Relaxed structures: Fm-3m MgO(100) on Fd-3m CoAl2O4(100)

4 cells of MgO(100) on 1 of CoAl2O4(100), with [01-1] along [011]; the film is strained by −3.6% and −3.6% in the plane and +2.3% along its normal. The learned potential PET-MAD placed the film on the substrate, for up to three pairs of terminations. DFT then relaxed up to 6 Å on each side of the interface, with the rest of the substrate held and the rest of the film rigid, and the same atoms of each slab alone.

The interface (18 Al, 9 Co, 36 Mg and 72 O atoms), relaxed in r2SCAN+rVV10:
135
Lattice="5.7049 0 0 0 5.7049 0 0 0 51.2" pbc="T T F"
O 1.255 5.503 6.584
O 4.094 4.053 7.103
Al 5.629 4.783 7.25
Co 2.711 5.496 7.742
O 5.605 1.723 8.758
Al 4.186 2.963 8.797
O 2.789 1.593 8.912
O 0.092 4.169 8.926
Al 1.334 2.791 9.148
O 2.704 4.104 9.162
Co 5.703 0.186 9.968
O 4.093 2.849 10.818
Al 2.878 1.41 10.957
O 1.567 2.779 10.956
Al 2.834 4.267 10.995
O 1.576 0.01 11.089
O 4.118 0 11.076
Co 5.631 2.852 11.999
O 2.852 1.263 12.877
O 2.852 4.442 12.877
Al 1.426 0 12.993
Al 4.279 0 12.993
O 0 1.263 13.108
O 0 4.442 13.108
Co 2.852 2.852 14.001
O 1.263 0 14.894
O 4.442 0 14.894
Al 0 1.426 15.01
Al 0 4.279 15.01
O 1.263 2.852 15.125
O 4.442 2.852 15.125
Co 2.852 0 16.018
O 0 1.59 16.911
O 0 4.115 16.911
Al 1.426 2.852 17.026
Al 4.279 2.852 17.026
O 2.852 1.59 17.142
O 2.852 4.115 17.142
Co 0 0 18.035
O 1.59 2.852 18.928
O 4.115 2.852 18.928
Al 2.852 1.426 19.043
Al 2.852 4.279 19.043
O 1.59 0 19.159
O 4.115 0 19.159
Co 0 2.852 20.019
Al 1.436 0 21.048
O 2.856 1.28 20.969
O 2.856 4.425 20.969
Al 4.257 0 21.064
O 5.672 1.256 21.119
O 5.672 4.449 21.118
Co 2.885 2.852 22.21
O 1.241 0 22.935
O 4.516 0.001 22.996
Al 0.054 1.452 22.954
O 1.173 2.853 23.019
Al 0.053 4.254 22.954
O 4.531 2.852 23.498
Co 2.846 0 24.121
O 2.695 1.444 25.239
Al 3.63 2.852 25.158
O 2.697 4.261 25.24
O 4.37 2.851 26.807
Mg 2.739 1.356 27.264
Mg 2.74 4.347 27.265
Mg 5.677 1.414 27.484
O 1.395 2.852 27.541
Mg 5.677 4.289 27.484
O 1.33 5.704 27.531
O 4.236 5.704 27.506
O 2.82 1.439 29.636
O 5.629 1.449 29.619
Mg 1.396 2.852 29.585
O 2.82 4.264 29.636
O 5.629 4.254 29.618
Mg 1.385 5.704 29.599
Mg 4.212 5.704 29.58
Mg 4.211 2.851 29.785
Mg 2.794 1.418 31.789
Mg 5.658 1.42 31.788
O 1.373 2.851 31.791
O 4.227 2.851 31.818
Mg 2.794 4.285 31.789
Mg 5.658 4.283 31.788
O 1.371 5.704 31.775
O 4.228 5.704 31.794
O 2.8 1.425 33.942
O 5.652 1.425 33.942
Mg 1.374 2.851 33.942
Mg 4.226 2.851 33.942
O 2.8 4.278 33.942
O 5.652 4.278 33.942
Mg 1.374 5.704 33.942
Mg 4.226 5.704 33.942
Mg 2.8 1.425 36.083
Mg 5.652 1.425 36.083
O 1.374 2.851 36.083
O 4.226 2.851 36.083
Mg 2.8 4.278 36.083
Mg 5.652 4.278 36.083
O 1.374 5.704 36.083
O 4.226 5.704 36.083
O 2.8 1.425 38.224
O 5.652 1.425 38.224
Mg 1.374 2.851 38.224
Mg 4.226 2.851 38.224
O 2.8 4.278 38.224
O 5.652 4.278 38.224
Mg 1.374 5.704 38.224
Mg 4.226 5.704 38.224
O 1.372 2.851 40.348
O 4.225 2.851 40.348
O 1.372 5.704 40.348
O 4.225 5.704 40.348
Mg 2.799 1.425 40.369
Mg 5.651 1.425 40.369
Mg 2.799 4.277 40.369
Mg 5.651 4.277 40.369
O 2.797 1.425 42.485
O 5.65 1.425 42.485
Mg 1.371 2.851 42.505
Mg 4.223 2.851 42.505
O 2.797 4.277 42.485
O 5.65 4.277 42.485
Mg 1.371 5.703 42.505
Mg 4.223 5.703 42.505
Mg 2.797 1.425 44.64
Mg 5.649 1.425 44.64
O 1.371 2.851 44.648
O 4.223 2.851 44.648
Mg 2.797 4.277 44.64
Mg 5.649 4.277 44.64
O 1.371 5.704 44.648
O 4.223 5.704 44.648

The strained slab of Fm-3m MgO(100) alone (36 Mg and 36 O atoms), relaxed in r2SCAN+rVV10:
72
Lattice="5.7049 0 0 0 5.7049 0 0 0 30.24" pbc="T T F"
Mg 2.803 1.425 6.544
Mg 5.655 1.425 6.544
O 1.377 2.851 6.508
O 4.229 2.851 6.508
Mg 2.803 4.277 6.544
Mg 5.655 4.277 6.544
O 1.377 5.704 6.508
O 4.229 5.704 6.508
O 2.803 1.425 8.682
O 5.655 1.425 8.682
Mg 1.377 2.851 8.677
Mg 4.229 2.851 8.677
O 2.803 4.277 8.682
O 5.655 4.277 8.682
Mg 1.377 5.704 8.677
Mg 4.229 5.704 8.677
Mg 2.803 1.425 10.83
Mg 5.655 1.425 10.83
O 1.377 2.851 10.83
O 4.229 2.851 10.83
Mg 2.803 4.277 10.83
Mg 5.655 4.277 10.83
O 1.377 5.704 10.83
O 4.229 5.704 10.83
O 2.803 1.425 12.979
O 5.656 1.425 12.979
Mg 1.377 2.851 12.979
Mg 4.229 2.851 12.979
O 2.803 4.277 12.979
O 5.656 4.277 12.979
Mg 1.377 5.704 12.979
Mg 4.229 5.704 12.979
Mg 2.803 1.425 15.12
Mg 5.656 1.425 15.12
O 1.377 2.851 15.12
O 4.229 2.851 15.12
Mg 2.803 4.277 15.12
Mg 5.656 4.277 15.12
O 1.377 5.704 15.12
O 4.229 5.704 15.12
O 2.803 1.425 17.261
O 5.656 1.425 17.261
Mg 1.377 2.851 17.261
Mg 4.229 2.851 17.261
O 2.803 4.277 17.261
O 5.656 4.277 17.261
Mg 1.377 5.704 17.261
Mg 4.229 5.704 17.261
Mg 2.802 1.425 19.406
Mg 5.654 1.425 19.406
O 1.376 2.851 19.385
O 4.228 2.851 19.385
Mg 2.802 4.277 19.406
Mg 5.654 4.277 19.406
O 1.376 5.704 19.385
O 4.228 5.704 19.385
O 2.8 1.425 21.522
O 5.653 1.425 21.522
Mg 1.375 2.851 21.542
Mg 4.227 2.851 21.542
O 2.8 4.277 21.522
O 5.653 4.277 21.522
Mg 1.375 5.703 21.542
Mg 4.227 5.703 21.542
Mg 2.8 1.425 23.677
Mg 5.653 1.425 23.677
O 1.375 2.851 23.685
O 4.227 2.851 23.685
Mg 2.8 4.277 23.677
Mg 5.653 4.277 23.677
O 1.375 5.703 23.685
O 4.227 5.703 23.685

The interface (18 Al, 9 Co, 36 Mg and 72 O atoms), relaxed in r2SCAN+rVV10:
135
Lattice="5.7049 0 0 0 5.7049 0 0 0 51.2" pbc="T T F"
O 1.215 5.287 6.554
O 4.208 3.502 7.044
Al 5.591 4.462 7.133
Co 2.369 5.655 7.943
Al 4.192 2.875 8.766
O 5.655 1.711 8.853
O 0.076 4.184 8.907
O 2.759 1.579 8.975
O 2.737 4.114 9.131
Al 1.321 2.836 9.193
Co 5.692 0.146 9.974
O 4.084 2.843 10.835
Al 2.868 1.418 10.995
O 1.577 2.819 10.98
Al 2.855 4.276 10.995
O 1.582 0.011 11.104
O 4.117 0.002 11.094
Co 5.626 2.852 12.012
O 2.852 1.263 12.893
O 2.852 4.442 12.893
Al 1.426 0 13.008
Al 4.279 0 13.008
O 0 1.263 13.124
O 0 4.442 13.124
Co 2.852 2.852 14.017
O 1.263 0 14.91
O 4.442 0 14.91
Al 0 1.426 15.025
Al 0 4.279 15.025
O 1.263 2.852 15.141
O 4.442 2.852 15.141
Co 2.852 0 16.034
O 0 1.59 16.927
O 0 4.115 16.927
Al 1.426 2.852 17.042
Al 4.279 2.852 17.042
O 2.852 1.59 17.158
O 2.852 4.115 17.158
Co 0 0 18.051
O 1.59 2.852 18.944
O 4.115 2.852 18.944
Al 2.852 1.426 19.059
Al 2.852 4.279 19.059
O 1.59 0 19.175
O 4.115 0 19.175
Co 0.002 2.775 20.062
O 2.85 1.272 20.979
O 2.847 4.436 20.971
Al 1.425 0.015 21.065
Al 4.271 0.01 21.071
O 5.7 4.435 21.085
O 5.695 1.228 21.233
Co 2.824 2.85 22.176
Al 0.015 4.159 22.87
O 1.255 5.617 23.014
O 4.445 5.604 22.966
O 1.181 2.822 23.129
Al 0.035 1.368 23.271
O 4.456 2.864 23.312
Co 2.856 5.194 23.984
O 5.41 1.36 25.052
Al 4.246 2.662 25.214
O 3.103 3.976 25.274
Mg 0.075 1.14 27.071
O 4.308 2.618 27.053
Mg 2.842 4.101 27.292
O 1.446 2.615 27.505
O 1.45 5.486 27.484
O 4.32 5.489 27.539
Mg 2.866 1.18 27.598
Mg 0.048 4.069 27.591
O 2.894 1.219 29.646
Mg 1.445 2.62 29.622
O 0.014 4.039 29.644
O 2.892 4.041 29.646
Mg 1.444 5.491 29.639
Mg 4.316 5.49 29.625
O 0.017 1.217 29.723
Mg 4.312 2.624 29.789
Mg 0.032 1.2 31.82
Mg 2.874 1.2 31.835
O 1.456 2.634 31.825
O 4.303 2.634 31.841
Mg 0.032 4.062 31.835
Mg 2.874 4.062 31.817
O 1.456 5.481 31.812
O 4.303 5.481 31.823
O 0.027 1.205 33.977
O 2.879 1.205 33.977
Mg 1.453 2.631 33.977
Mg 4.305 2.631 33.977
O 0.027 4.057 33.977
O 2.879 4.057 33.977
Mg 1.453 5.484 33.977
Mg 4.305 5.484 33.977
Mg 0.027 1.205 36.118
Mg 2.879 1.205 36.118
O 1.453 2.631 36.118
O 4.305 2.631 36.118
Mg 0.027 4.057 36.118
Mg 2.879 4.057 36.118
O 1.453 5.484 36.118
O 4.305 5.484 36.118
O 0.027 1.205 38.259
O 2.879 1.205 38.259
Mg 1.453 2.631 38.259
Mg 4.305 2.631 38.259
O 0.027 4.057 38.259
O 2.879 4.057 38.259
Mg 1.453 5.484 38.259
Mg 4.305 5.484 38.259
Mg 0.025 1.205 40.404
Mg 2.878 1.205 40.404
O 1.452 2.631 40.383
O 4.304 2.631 40.383
Mg 0.025 4.057 40.404
Mg 2.878 4.057 40.404
O 1.452 5.483 40.383
O 4.304 5.483 40.383
O 0.024 1.204 42.52
O 2.877 1.204 42.52
Mg 1.45 2.631 42.54
Mg 4.303 2.631 42.54
O 0.024 4.057 42.52
O 2.877 4.057 42.52
Mg 1.45 5.483 42.54
Mg 4.303 5.483 42.54
Mg 0.024 1.205 44.675
Mg 2.877 1.205 44.675
O 1.451 2.631 44.683
O 4.303 2.631 44.683
Mg 0.024 4.057 44.675
Mg 2.877 4.057 44.675
O 1.451 5.483 44.683
O 4.303 5.483 44.683
